Relaxed structures: C2/c ZrMo2O8(001) on Pnma Sb2Se3(100)

2 cells of ZrMo2O8(001) on 2 of Sb2Se3(100), with [010] along [010]; the film is strained by +1.7% and +1.4% in the plane and −1.1% along its normal. The learned potential PET-MAD placed the film on the substrate, for up to three pairs of terminations. DFT then relaxed up to 6 Å on each side of the interface, with the rest of the substrate held and the rest of the film rigid, and the same atoms of each slab alone.

The interface (24 Mo, 96 O, 32 Sb, 48 Se and 12 Zr atoms), relaxed in r2SCAN+rVV10:
212
Lattice="7.983 0 0 0 11.6356 0 0 0 56" pbc="T T F"
Se 0.994 2.22 6.657
Se 4.985 2.22 6.657
Sb 2.986 0.526 7.529
Sb 6.977 0.526 7.529
Se 2.988 5.281 7.474
Se 6.979 5.281 7.474
Sb 0.992 4.043 8.719
Sb 4.984 4.043 8.719
Se 0.997 10.084 8.653
Se 4.989 10.084 8.653
Sb 2.988 7.879 9.636
Sb 6.979 7.879 9.636
Se 2.992 1.492 9.907
Se 6.983 1.492 9.907
Se 0.994 6.416 10.738
Se 4.985 6.416 10.738
Sb 0.993 11.212 10.982
Sb 4.984 11.212 10.982
Se 2.994 9.385 11.807
Se 6.985 9.385 11.807
Se 0.998 3.567 12.761
Se 4.989 3.567 12.761
Sb 2.994 5.378 13.54
Sb 6.985 5.378 13.54
Se 2.994 0.633 13.752
Se 6.985 0.633 13.752
Se 0.998 7.304 14.642
Se 4.989 7.304 14.642
Sb 0.998 1.996 14.922
Sb 4.989 1.996 14.922
Sb 2.994 9.64 15.642
Sb 6.985 9.64 15.642
Se 2.994 4.331 15.922
Se 6.985 4.331 15.922
Se 0.998 11.002 16.812
Se 4.989 11.002 16.812
Sb 0.998 6.258 17.024
Sb 4.989 6.258 17.024
Se 2.994 8.068 17.803
Se 6.985 8.068 17.803
Se 0.998 2.251 18.758
Se 4.989 2.251 18.758
Sb 2.994 0.44 19.537
Sb 6.985 0.44 19.537
Se 2.994 5.184 19.749
Se 6.985 5.184 19.749
Se 0.998 10.149 20.638
Se 4.989 10.149 20.638
Sb 0.998 3.822 20.919
Sb 4.989 3.822 20.919
Sb 2.994 7.814 21.638
Sb 6.985 7.814 21.638
Se 2.994 1.487 21.919
Se 6.985 1.487 21.919
Se 0.998 6.451 22.808
Se 4.989 6.451 22.808
Sb 0.998 11.196 23.02
Sb 4.989 11.196 23.02
Se 2.994 9.385 23.8
Se 6.985 9.385 23.8
Se 0.969 3.568 24.702
Se 5.007 3.555 24.674
Sb 3.002 5.442 25.525
Sb 6.98 5.394 25.518
Se 6.983 0.653 25.715
Se 2.966 0.664 25.754
Se 1.006 7.242 26.611
Se 4.976 7.294 26.607
Sb 4.929 2.127 26.871
Sb 1.05 2.159 26.913
Sb 6.939 10.193 27.442
Sb 2.958 9.819 27.711
Se 2.998 4.19 27.819
Se 6.964 4.302 27.872
Se 0.931 11.104 28.91
Se 4.965 11.15 28.899
Sb 1.043 6.285 29.008
Sb 5.03 6.359 29.013
Se 7.064 7.979 29.807
Se 2.95 8.066 29.784
O 1.168 3.351 31.12
O 4.994 9.288 31.364
O 6.283 5.545 31.522
O 2.423 11.539 31.581
O 4.668 3.013 32.065
O 3.627 5.503 32.071
O 7.705 11.324 32.108
O 0.823 8.875 32.229
O 0.863 5.885 32.5
Mo 5.046 4.734 32.567
Zr 7.377 7.265 32.584
Mo 1.157 10.611 32.606
O 4.975 0.153 32.689
Zr 3.417 1.425 32.667
Mo 0.955 4.05 32.662
Mo 4.936 9.968 32.911
O 7.379 3.616 33.228
O 3.359 9.627 33.51
O 2.315 3.15 33.6
O 6.354 8.935 33.643
O 1.927 0.467 33.833
O 5.932 6.229 33.765
O 4.602 4.427 34.487
O 0.639 10.281 34.522
O 4.141 1.692 34.648
O 0.208 7.481 34.601
O 6.904 1.559 35.146
O 2.966 7.361 35.139
O 1.623 5.008 35.319
O 5.606 10.808 35.311
Mo 5.487 5.938 35.636
Mo 1.496 0.152 35.681
Mo 5.466 0.922 35.722
Zr 3.103 3.457 35.664
Mo 1.506 6.754 35.706
Zr 7.138 9.26 35.656
O 5.662 7.68 35.935
O 1.618 1.909 35.953
O 6.934 5.324 36.237
O 2.962 11.223 36.297
O 4.122 5.22 36.724
O 0.13 11.038 36.724
O 4.573 2.405 36.847
O 0.581 8.223 36.847
O 5.897 0.655 37.613
O 1.906 6.473 37.613
O 2.368 3.66 37.728
O 6.359 9.478 37.728
O 7.591 3.514 38.199
O 3.6 9.331 38.199
O 0.894 1.167 38.556
O 4.886 6.985 38.556
Mo 5.014 2.148 38.751
Mo 1.045 2.921 38.829
Zr 3.369 5.469 38.787
Mo 1.023 7.966 38.751
Mo 5.036 8.739 38.829
Zr 7.36 11.287 38.787
O 4.872 3.893 39.033
O 0.881 9.71 39.033
O 3.591 1.484 39.353
O 7.582 7.301 39.353
O 6.358 1.415 39.843
O 2.367 7.233 39.843
O 1.919 4.423 39.963
O 5.91 10.241 39.963
O 0.593 2.668 40.734
O 4.585 8.486 40.734
O 4.123 5.684 40.851
O 0.132 11.501 40.851
O 6.887 5.618 41.353
O 2.895 11.436 41.353
O 5.61 3.208 41.66
O 1.618 9.026 41.66
Zr 7.117 1.631 41.905
Mo 1.46 4.176 41.867
Mo 5.464 4.951 41.949
Zr 3.125 7.449 41.905
Mo 5.452 9.994 41.867
Mo 1.472 10.769 41.949
O 5.595 0.113 42.136
O 1.603 5.931 42.136
O 2.893 3.592 42.512
O 6.885 9.41 42.512
O 0.13 3.439 42.964
O 4.122 9.257 42.964
O 0.581 0.624 43.087
O 4.573 6.441 43.087
O 5.897 4.692 43.853
O 1.906 10.509 43.853
O 6.359 1.879 43.968
O 2.368 7.697 43.968
O 3.53 1.787 44.414
O 7.521 7.605 44.414
O 0.823 5.249 44.733
O 4.814 11.067 44.733
Mo 0.992 0.328 45.014
Mo 4.972 1.172 45.021
Zr 7.333 3.645 44.998
Mo 4.984 6.146 45.014
Mo 0.98 6.99 45.021
Zr 3.342 9.463 44.998
O 0.841 2.067 45.379
O 4.833 7.885 45.379
O 3.547 5.492 45.584
O 7.538 11.309 45.584
O 6.302 5.489 46.145
O 2.31 11.307 46.145
O 5.819 2.708 46.172
O 1.827 8.526 46.172
O 4.579 0.875 46.901
O 0.128 3.943 46.945
O 0.588 6.693 46.901
O 4.119 9.761 46.945
O 2.841 3.654 47.722
O 6.833 9.472 47.722
Mo 5.545 2.326 48.113
Mo 1.311 3.054 48.12
Zr 7.244 5.626 48.127
Mo 1.554 8.143 48.113
Mo 5.302 8.872 48.12
Zr 3.252 11.444 48.127
O 1.781 1.283 48.405
O 7.102 1.715 48.432
O 5.773 7.1 48.405
O 3.111 7.533 48.432
O 5.785 4.057 48.583
O 1.794 9.874 48.583
O 4.427 1.393 49.19
O 0.435 7.211 49.19
O 0.67 4.131 49.373
O 4.661 9.949 49.373

The strained slab of C2/c ZrMo2O8(001) alone (24 Mo, 96 O and 12 Zr atoms), relaxed in r2SCAN+rVV10:
132
Lattice="7.983 0 0 0 11.6356 0 0 0 32" pbc="T T F"
O 5.209 9.283 6.88
O 1.793 2.912 7.063
O 6.202 5.798 7.296
O 2.163 11.514 7.256
O 0.68 8.831 7.838
O 4.651 3.134 7.887
O 3.564 5.604 8.017
O 7.517 11.266 7.961
O 0.847 5.733 8.14
O 4.752 0.162 8.225
Zr 3.258 1.514 8.329
Mo 1.102 3.935 8.325
Mo 1.033 10.582 8.317
Mo 5.026 4.846 8.354
Zr 7.406 7.23 8.399
Mo 4.981 9.969 8.41
O 7.513 3.397 8.664
O 3.405 9.518 8.918
O 6.296 8.926 9.351
O 1.891 0.441 9.538
O 2.289 3.177 9.522
O 6.061 6.13 9.612
O 4.636 4.43 10.286
O 0.219 7.46 10.323
O 0.65 10.211 10.26
O 4.144 1.672 10.351
O 6.894 1.627 10.9
O 2.979 7.403 10.917
O 5.647 10.848 11.029
O 1.637 5.041 11.124
Mo 1.499 0.106 11.413
Mo 5.459 0.953 11.447
Zr 7.099 9.27 11.391
Zr 3.122 3.459 11.461
Mo 5.519 5.917 11.455
Mo 1.523 6.778 11.476
O 1.655 1.846 11.728
O 5.67 7.676 11.684
O 2.961 11.143 11.999
O 6.947 5.336 12.125
O 4.11 5.219 12.48
O 0.119 11.037 12.48
O 4.561 2.404 12.603
O 0.57 8.222 12.603
O 5.885 0.654 13.37
O 1.894 6.472 13.37
O 2.356 3.66 13.484
O 6.348 9.477 13.484
O 7.58 3.513 13.955
O 3.588 9.331 13.955
O 0.882 1.166 14.313
O 4.874 6.984 14.313
Mo 5.002 2.147 14.507
Zr 3.357 5.468 14.543
Mo 1.011 7.965 14.507
Zr 7.349 11.286 14.543
Mo 1.033 2.92 14.585
Mo 5.024 8.738 14.585
O 4.86 3.892 14.79
O 0.869 9.71 14.79
O 3.579 1.483 15.109
O 7.571 7.301 15.109
O 6.346 1.415 15.599
O 2.355 7.232 15.599
O 1.907 4.423 15.719
O 5.899 10.24 15.719
O 0.581 2.667 16.491
O 4.573 8.485 16.491
O 4.111 5.683 16.608
O 0.12 11.501 16.608
O 6.875 5.617 17.109
O 2.883 11.435 17.109
O 5.598 3.208 17.416
O 1.607 9.025 17.416
Mo 1.449 4.176 17.624
Mo 5.44 9.993 17.624
Zr 7.105 1.63 17.661
Mo 5.452 4.95 17.706
Zr 3.113 7.448 17.661
Mo 1.46 10.768 17.706
O 5.583 0.112 17.892
O 1.591 5.93 17.892
O 2.882 3.592 18.268
O 6.873 9.409 18.268
O 0.119 3.438 18.72
O 4.11 9.256 18.72
O 0.57 0.623 18.843
O 4.561 6.441 18.843
O 5.885 4.691 19.61
O 1.894 10.509 19.61
O 6.348 1.878 19.724
O 2.356 7.696 19.724
O 3.518 1.786 20.171
O 7.509 7.604 20.171
O 0.811 5.248 20.49
O 4.802 11.066 20.49
Mo 0.981 0.327 20.77
Mo 4.96 1.171 20.777
Zr 7.321 3.644 20.754
Mo 4.972 6.145 20.77
Mo 0.969 6.989 20.777
Zr 3.33 9.462 20.754
O 0.829 2.066 21.135
O 4.821 7.884 21.135
O 3.535 5.491 21.341
O 7.526 11.309 21.341
O 5.807 2.707 21.929
O 6.29 5.489 21.902
O 1.815 8.525 21.929
O 2.299 11.306 21.902
O 4.567 0.874 22.658
O 0.116 3.942 22.701
O 0.576 6.692 22.658
O 4.107 9.76 22.701
O 2.83 3.653 23.478
O 6.821 9.471 23.478
Mo 5.533 2.325 23.87
Mo 1.299 3.054 23.877
Zr 7.232 5.626 23.883
Mo 1.542 8.143 23.87
Mo 5.29 8.871 23.877
Zr 3.24 11.443 23.883
O 1.77 1.282 24.162
O 7.09 1.714 24.188
O 5.761 7.1 24.162
O 3.099 7.532 24.188
O 5.774 4.056 24.339
O 1.782 9.874 24.339
O 4.415 1.393 24.947
O 0.424 7.21 24.947
O 0.658 4.13 25.129
O 4.65 9.948 25.129
